Relaxed surfaces of Pd12Te20GaCl3 (P-3m1)

Miller indices refer to the conventional cell with roughly a = 8.2 Å, c = 32.9 Å. A slab's termination, or an adsorbate's site, needn't be the most stable one. Unless it was free, the lattice is the bulk crystal's, which may come from another functional.

A (0001) slab (6 Cl, 2 Ga, 24 Pd and 40 Te atoms), relaxed in r2SCAN+rVV10:
72
Lattice="8.1036 0 0 -4.0518 7.0179 0 0 0 44.972" pbc="T T F"
Cl 0 2.563 7.11
Cl -1.832 5.737 7.11
Cl 1.832 5.737 7.11
Ga 0 4.679 7.515
Te 2.071 1.196 10.052
Te 6.032 1.196 10.052
Te 4.052 4.626 10.052
Te 0 4.679 10.234
Pd 0 0 11.325
Pd 4.052 0.069 11.482
Pd 2.085 3.475 11.482
Pd 6.018 3.475 11.482
Te 0 2.353 12.802
Te -2.014 5.841 12.802
Te 2.014 5.841 12.802
Te 4.052 2.339 12.901
Pd 0 0 14.172
Te 2.079 1.2 15.586
Te 6.025 1.2 15.586
Te 4.052 4.618 15.586
Te 0 4.679 15.569
Pd 0 0 16.955
Pd 4.052 0.001 16.975
Pd 2.027 3.508 16.975
Pd 6.077 3.508 16.975
Te 4.052 2.339 18.376
Te 0 2.399 18.377
Te -1.974 5.818 18.377
Te 1.974 5.818 18.377
Pd 0 0 19.719
Te 2.076 1.199 21.093
Te 6.027 1.199 21.093
Te 4.052 4.62 21.093
Te 0 4.679 21.059
Pd 0 0 22.486
Pd 4.052 0 22.486
Pd -2.026 3.509 22.486
Pd 2.026 3.509 22.486
Te 4.052 2.339 23.914
Te 0 2.398 23.879
Te -1.975 5.819 23.879
Te 1.975 5.819 23.879
Pd 0 0 25.253
Te 2.078 1.2 26.595
Te 6.026 1.2 26.595
Te 4.052 4.619 26.595
Te 0 4.679 26.596
Pd 0 0 28.017
Pd -2.025 3.51 27.997
Pd 2.025 3.51 27.997
Pd 0 7.017 27.997
Te 4.052 2.339 29.403
Te 0 2.4 29.386
Te -1.973 5.818 29.386
Te 1.973 5.818 29.386
Pd 0 0 30.8
Te 0 4.679 32.071
Te 2.038 1.176 32.17
Te 6.066 1.176 32.17
Te 4.052 4.665 32.17
Pd -1.967 3.543 33.49
Pd 1.967 3.543 33.49
Pd 0 6.949 33.49
Pd 0 0 33.647
Te 4.052 2.339 34.738
Te 0 2.392 34.92
Te -1.981 5.822 34.92
Te 1.981 5.822 34.92
Ga 4.052 2.339 37.457
Cl 2.219 1.281 37.862
Cl 5.884 1.281 37.862
Cl 4.052 4.455 37.862
